Relaxed point defects in Cu3Ga3Te4Se2 (C2)

Each is one defect in a periodic cell, named by the atoms that it adds and removes. Nearby atoms may have rearranged, and its site needn't be the most stable one. Unless it was free, the lattice is the bulk crystal's, which may come from another functional.

Mg in place of one Cu atom (Cu23Ga24MgSe16Te32, charge +1), loosely relaxed in r2SCAN+rVV10:
96
Lattice="0 -11.7493 0 1.902 -5.8747 -11.565 17.691 2.9373 0.0205" pbc="T T T"
Cu 12.254 -11.664 -11.212
Cu 12.253 -5.778 -11.208
Te 4.766 -7.418 -11.092
Te 4.698 -13.208 -11.035
Ga 15.033 -14.739 -10.77
Ga 15.008 -8.866 -10.774
Te 7.649 -16.101 -10.597
Te 7.649 -10.232 -10.596
Ga 17.973 -5.986 -10.36
Ga 17.968 -11.721 -10.309
Te 10.536 -13.228 -10.19
Te 10.536 -7.347 -10.192
Cu 2.92 -11.779 -9.909
Mg 2.814 -5.902 -9.929
Se 13.425 -10.327 -9.604
Se 13.434 -4.442 -9.605
Cu 6.009 -14.601 -9.366
Cu 5.998 -8.782 -9.304
Te 16.299 -13.248 -9.022
Te 16.265 -7.397 -9.015
Ga 8.793 -11.832 -8.842
Ga 8.79 -5.958 -8.84
Se 19.115 -10.302 -8.65
Se 19.021 -4.574 -8.576
Ga 11.779 -8.895 -8.483
Ga 11.781 -3.02 -8.48
Te 4.25 -10.322 -8.304
Te 4.297 -4.363 -8.226
Cu 14.569 -11.695 -7.981
Cu 14.565 -5.814 -7.981
Se 7.125 -13.244 -7.721
Se 7.121 -7.375 -7.718
Cu 17.618 -8.838 -7.411
Cu 17.605 -2.946 -7.395
Te 10.025 -10.281 -7.135
Te 10.021 -4.406 -7.137
Ga 2.49 -14.679 -6.967
Ga 2.544 -8.921 -6.937
Te 12.911 -13.169 -6.724
Te 12.905 -7.291 -6.726
Ga 5.515 -11.803 -6.554
Ga 5.528 -5.956 -6.519
Te 15.85 -10.288 -6.293
Te 15.839 -4.41 -6.284
Cu 8.302 -8.722 -6.117
Cu 8.295 -2.848 -6.12
Se 18.64 -1.485 -5.764
Se 18.629 -7.398 -5.738
Cu 11.307 -11.662 -5.425
Cu 11.302 -5.785 -5.424
Te 3.75 -13.208 -5.233
Te 3.737 -7.353 -5.239
Ga 14.083 -8.866 -4.995
Ga 14.081 -2.988 -4.979
Te 6.69 -10.228 -4.819
Te 6.694 -4.359 -4.806
Ga 17.067 -5.916 -4.543
Ga 17.057 -0.042 -4.546
Te 9.58 -7.349 -4.404
Te 9.58 -1.475 -4.41
Cu 1.96 -11.789 -4.113
Cu 1.966 -5.892 -4.144
Se 12.482 -10.316 -3.825
Se 12.476 -4.441 -3.821
Cu 5.039 -8.755 -3.555
Cu 5.032 -2.883 -3.555
Te 15.333 -7.372 -3.248
Te 15.341 -1.494 -3.239
Ga 7.834 -11.827 -3.068
Ga 7.834 -5.96 -3.048
Se 18.161 -4.421 -2.898
Se 18.161 1.416 -2.871
Ga 10.83 -8.895 -2.701
Ga 10.825 -3.016 -2.699
Te 3.298 -10.306 -2.536
Te 3.306 -4.449 -2.537
Cu 13.615 -5.817 -2.205
Cu 13.619 0.062 -2.204
Se 6.163 -7.373 -1.937
Se 6.168 -1.494 -1.947
Cu 16.662 -8.856 -1.661
Cu 16.671 -2.962 -1.641
Te 9.069 -10.28 -1.358
Ga 1.613 -8.778 -1.273
Te 9.07 -4.402 -1.35
Ga 1.551 -3.018 -1.259
Te 11.961 -7.293 -0.945
Te 11.953 -1.407 -0.946
Ga 4.563 -5.918 -0.773
Ga 4.59 -0.015 -0.798
Te 14.879 -4.387 -0.524
Te 14.905 1.463 -0.507
Cu 7.349 -8.715 -0.341
Cu 7.343 -2.837 -0.338
Se 17.63 -7.242 -0.084
Se 0.002 -4.452 -0.003

Mg in place of one Cu atom (Cu23Ga24MgSe16Te32, charge -1), loosely relaxed in r2SCAN+rVV10:
96
Lattice="0 -11.7493 0 1.902 -5.8747 -11.565 17.691 2.9373 0.0205" pbc="T T T"
Cu 12.272 -11.589 -11.179
Cu 12.261 -5.775 -11.206
Te 4.717 -7.435 -11.089
Te 4.705 -13.253 -11.029
Ga 15.049 -14.746 -10.797
Ga 15.175 -8.722 -10.695
Te 7.643 -16.106 -10.589
Te 7.605 -10.235 -10.579
Ga 18.65 -5.484 -10.638
Ga 17.97 -11.735 -10.322
Te 10.558 -13.19 -10.179
Te 10.533 -7.341 -10.197
Cu 2.918 -11.782 -9.937
Mg 2.534 -6.246 -9.881
Se 13.493 -10.24 -9.608
Se 13.43 -4.426 -9.604
Cu 5.95 -14.672 -9.331
Cu 5.936 -8.774 -9.292
Te 16.571 -7.151 -9.194
Te 16.309 -13.262 -9.013
Ga 8.756 -11.845 -8.849
Ga 8.785 -5.966 -8.837
Se 19.098 -10.299 -8.661
Ga 11.799 -8.886 -8.486
Ga 11.787 -3.015 -8.481
Te 4.149 -10.264 -8.279
Te 4.187 -4.464 -8.307
Cu 14.687 -5.848 -8.088
Cu 14.585 -11.669 -7.999
Se 18.908 -4.417 -7.992
Se 7.072 -13.245 -7.72
Se 7.101 -7.368 -7.717
Cu 17.588 -8.725 -7.497
Te 10 -10.274 -7.166
Te 10.024 -4.406 -7.139
Cu 17.453 -2.74 -7.092
Ga 2.477 -14.692 -7.002
Ga 2.504 -8.875 -6.754
Te 12.963 -7.254 -6.788
Te 12.919 -13.159 -6.739
Ga 5.456 -11.769 -6.577
Ga 5.474 -5.947 -6.542
Te 15.869 -10.225 -6.328
Te 15.751 -4.404 -6.262
Cu 8.287 -8.712 -6.119
Cu 8.294 -2.828 -6.141
Se 18.621 -7.473 -5.668
Se 0.956 -4.306 -5.63
Cu 11.278 -11.661 -5.481
Cu 11.329 -5.796 -5.454
Te 3.74 -13.228 -5.248
Te 3.832 -7.371 -5.106
Ga 14.093 -8.832 -5.02
Te 6.698 -4.359 -4.851
Ga 14.034 -2.99 -4.948
Te 6.689 -10.243 -4.829
Ga 17.043 -5.951 -4.583
Ga 17.026 0.067 -4.481
Te 9.585 -7.335 -4.419
Te 9.591 -1.478 -4.411
Cu 1.998 -5.903 -4.122
Cu 1.948 -11.846 -4.041
Se 12.434 -10.275 -3.909
Se 12.422 -4.435 -3.796
Cu 5.069 -2.863 -3.581
Cu 5.097 -8.798 -3.458
Te 15.316 -7.363 -3.248
Te 15.308 -1.48 -3.247
Ga 7.841 -11.835 -3.076
Ga 7.82 -5.959 -3.07
Se 0.496 -7.435 -2.975
Se 18.139 1.429 -2.761
Ga 10.832 -8.873 -2.699
Ga 10.795 -3.014 -2.656
Te 3.375 -4.439 -2.556
Te 3.308 -10.325 -2.507
Cu 13.503 0.051 -2.313
Cu 13.584 -5.822 -2.207
Se 6.204 -7.373 -1.875
Se 6.177 -1.49 -1.94
Cu 16.643 -3.09 -1.794
Cu 16.575 -8.842 -1.601
Te 9.081 -10.289 -1.367
Te 9.029 -4.41 -1.344
Ga 1.57 -8.833 -1.25
Ga 1.554 -3.129 -1.242
Te 11.927 -7.265 -0.93
Te 11.95 -1.425 -0.939
Ga 4.549 -5.931 -0.769
Ga 4.568 -0.054 -0.762
Te 14.74 1.464 -0.63
Te 14.866 -4.4 -0.532
Cu 7.385 -8.73 -0.296
Cu 7.308 -2.846 -0.315
Se 0.037 -4.667 -0.191
Se 17.625 -7.307 -0.022
